Relaxed surfaces of TiNaN4C2 (R-3m)

Miller indices refer to the conventional cell with roughly a = 3.3 Å, c = 30.3 Å. A slab's termination, or an adsorbate's site, needn't be the most stable one. Unless it was free, the lattice is the bulk crystal's, which may come from another functional.

A (10-14) slab (8 C, 16 N, 4 Na and 4 Ti atoms, net moment 4 μB), relaxed in r2SCAN:
32
Lattice="3.2634 0 0 0 10.7587 0 0 0 23.7733" pbc="T T F"
N 0 2.329 7.313
Na 1.632 4.062 7.602
C 0 7.023 7.804
N 0 8.3 7.754
C 0 1.295 7.871
N 0 5.84 7.866
Ti 1.632 9.486 8.246
N 0 0.153 8.479
N 1.632 3.569 10.029
N 1.632 9.341 10.282
Na 0 5.295 10.389
C 1.632 2.491 10.5
C 1.632 8.102 10.635
Ti 0 10.725 10.622
N 1.632 6.968 10.94
N 1.632 1.312 11.014
N 0 4.781 12.833
N 0 10.437 12.76
C 0 3.647 13.138
Ti 1.632 1.024 13.151
C 0 9.257 13.273
Na 1.632 6.453 13.385
N 0 2.408 13.491
N 0 8.18 13.745
N 1.632 0.837 15.294
Ti 0 2.263 15.527
N 1.632 5.908 15.908
C 1.632 10.454 15.903
N 1.632 3.448 16.019
C 1.632 4.726 15.97
Na 0 7.686 16.171
N 1.632 9.42 16.461

A (21-34) slab (20 C, 40 N, 10 Na and 10 Ti atoms, net moment 10 μB), relaxed in r2SCAN:
80
Lattice="8.6342 0 0 -1.2335 10.1774 0 0 0 24.7435" pbc="T T F"
N 5.18 3.113 7.072
Na 6.833 4.824 7.258
N -0.122 6.485 7.326
C 4.932 2.033 7.485
C -0.013 7.646 7.509
N 0.117 8.902 7.742
N 4.643 0.877 7.958
N 1.809 3.456 8.163
Ti 1.744 10.002 8.178
Na 3.763 4.791 8.327
N 5.467 6.493 8.384
C 1.759 2.359 8.578
C 5.571 7.659 8.575
N 5.686 8.91 8.793
N 1.711 1.141 9.009
Ti -1.173 9.943 9.055
N 7.387 3.626 9.325
Na 0.612 5.156 9.399
C 7.397 2.481 9.6
N 2.534 6.551 9.627
Ti 5.598 0.04 9.695
C 2.531 7.725 9.691
N 2.533 9.012 9.731
N 7.406 1.228 9.893
N 4.28 3.74 10.497
Na 6.127 5.298 10.645
C 4.311 2.582 10.721
Ti 2.444 0.23 10.838
N -0.58 6.722 10.832
C -0.58 7.896 10.845
N -0.575 9.184 10.829
N 4.348 1.322 10.969
N 1.199 3.996 11.623
N 4.966 9.498 11.711
Ti 8.008 0.423 11.824
C 1.207 2.83 11.793
Na 3.078 5.52 11.781
C 4.969 8.218 11.835
N 4.974 7.044 11.938
N 1.206 1.557 11.984
N 6.744 4.18 12.805
N 1.878 9.667 12.759
Ti 4.943 0.624 12.919
C 6.749 3.006 12.908
N 6.752 1.726 13.032
Na 0.006 5.704 12.962
C 1.877 8.394 12.951
N 1.885 7.228 13.12
N 7.37 9.902 13.775
Ti 1.873 0.816 13.905
N 3.658 2.04 13.915
C 3.664 3.328 13.899
N 3.664 4.502 13.912
C 7.407 8.642 14.023
Na 5.591 5.926 14.098
N 7.438 7.484 14.247
N 4.312 9.996 14.851
Ti 7.353 1.007 15.049
N 0.551 2.211 15.013
C 0.553 3.499 15.052
N 0.55 4.673 15.116
C 4.321 8.743 15.144
Na 2.471 6.068 15.344
N 4.331 7.598 15.418
Ti 4.257 1.281 15.689
N 1.372 10.082 15.734
N 6.032 2.314 15.951
C 6.147 3.565 16.169
C 1.324 8.865 16.165
N 6.251 4.731 16.359
Na -0.679 6.432 16.416
Ti 1.34 1.222 16.566
N 1.274 7.768 16.58
N 8.308 0.169 16.786
N 2.967 2.321 17.001
C 3.097 3.578 17.235
C 6.786 9.191 17.259
N 3.206 4.739 17.418
Na 4.885 6.399 17.485
N 6.537 8.111 17.671

A (11-20) slab (14 C, 28 N, 7 Na and 7 Ti atoms, net moment 4.9 μB), relaxed in r2SCAN:
56
Lattice="5.6524 0 0 1.8841 10.0772 0 0 0 24.6102" pbc="T T F"
N 2.05 3.382 6.96
Na 3.768 5.039 6.994
N 5.486 6.696 6.96
C 1.857 2.262 7.287
C 5.68 7.815 7.287
N 1.634 1.059 7.669
N 5.903 9.018 7.669
Ti 0 0 8.057
Na 0.942 5.039 8.635
N 4.696 3.64 8.745
N 2.841 6.438 8.745
C 4.65 2.491 8.995
C 2.887 7.586 8.995
Ti 2.826 0 9.06
N 4.612 1.23 9.242
N 2.925 8.847 9.242
N 1.839 3.531 10.522
Na 3.768 5.039 10.543
N 5.697 6.546 10.522
C 1.846 2.359 10.63
C 5.691 7.719 10.63
N 1.838 1.074 10.739
N 5.698 9.003 10.739
Ti 0 0 10.802
Ti 2.826 0 12.305
N 4.695 1.144 12.305
C 4.659 2.427 12.305
N 4.649 3.605 12.305
Na 0.942 5.039 12.305
N 2.888 6.473 12.305
C 2.877 7.65 12.305
N 2.842 8.933 12.305
Ti 0 0 13.808
N 1.838 1.074 13.871
N 5.698 9.003 13.871
C 1.846 2.359 13.98
C 5.691 7.719 13.98
N 1.839 3.531 14.088
Na 3.768 5.039 14.068
N 5.697 6.546 14.088
N 4.612 1.23 15.368
N 2.925 8.847 15.368
Ti 2.826 0 15.551
C 4.65 2.491 15.615
C 2.887 7.586 15.615
N 4.696 3.64 15.865
N 2.841 6.438 15.865
Na 0.942 5.039 15.975
Ti 0 0 16.554
N 1.634 1.059 16.941
N 5.903 9.018 16.941
C 1.857 2.262 17.323
C 5.68 7.815 17.323
Na 3.768 5.039 17.616
N 2.05 3.382 17.65
N 5.486 6.696 17.65

A (10-11) slab (16 C, 32 N, 8 Na and 8 Ti atoms, net moment 8 μB), relaxed in r2SCAN:
64
Lattice="6.5268 0 0 -1.6317 10.1212 0 0 0 26.0757" pbc="T T F"
Na 1.611 4.898 7.153
N 0.027 6.432 7.762
N 3.221 6.402 7.763
C 0.008 7.59 7.983
C 3.248 7.558 7.994
N -0.007 8.848 8.249
N 3.27 8.814 8.266
N 1.626 3.381 8.957
Ti 1.638 9.795 9.068
Ti 4.888 9.799 9.066
N 4.893 3.393 9.192
C 1.63 2.256 9.319
C 4.892 2.243 9.434
N 1.635 1.026 9.686
N 4.891 0.977 9.687
Na -0.049 5.048 9.901
Na 3.304 5.045 9.898
N 1.627 6.602 10.859
N 4.892 6.618 10.902
C 1.626 7.776 10.93
C 4.897 7.792 10.951
N 1.626 9.068 10.977
N 4.9 9.083 10.979
Ti 1.638 0.215 11.683
Ti 4.888 0.201 11.689
N 0.006 3.86 12.139
N 3.255 3.87 12.134
C 0 2.69 12.269
C 3.262 2.7 12.262
N -0.005 1.41 12.414
N 3.268 1.42 12.407
Na 4.897 5.447 13.049
Na 1.63 5.463 13.027
N 0.005 9.501 13.662
N 3.259 9.491 13.668
C 0 8.221 13.807
C 3.265 8.211 13.814
N 3.272 7.041 13.942
N -0.006 7.051 13.937
Ti -0.006 0.574 14.393
Ti 3.27 0.588 14.387
N 1.627 1.827 15.096
N 4.901 1.843 15.099
C 1.63 3.119 15.125
C 4.901 3.135 15.146
N 1.635 4.292 15.174
N 4.9 4.308 15.217
Na 0.049 5.862 16.175
Na 3.222 5.865 16.178
N 1.636 9.934 16.389
N 4.892 9.884 16.39
C 1.635 8.667 16.642
C 4.896 8.654 16.756
N 1.634 7.517 16.883
Ti 1.639 1.111 17.01
Ti 4.889 1.115 17.008
N 4.901 7.529 17.119
N 0.007 2.063 17.826
N 3.257 2.097 17.809
C -0.008 3.32 18.093
C 3.279 3.352 18.081
N -0.027 4.479 18.314
N 3.306 4.508 18.313
Na 4.916 6.012 18.923
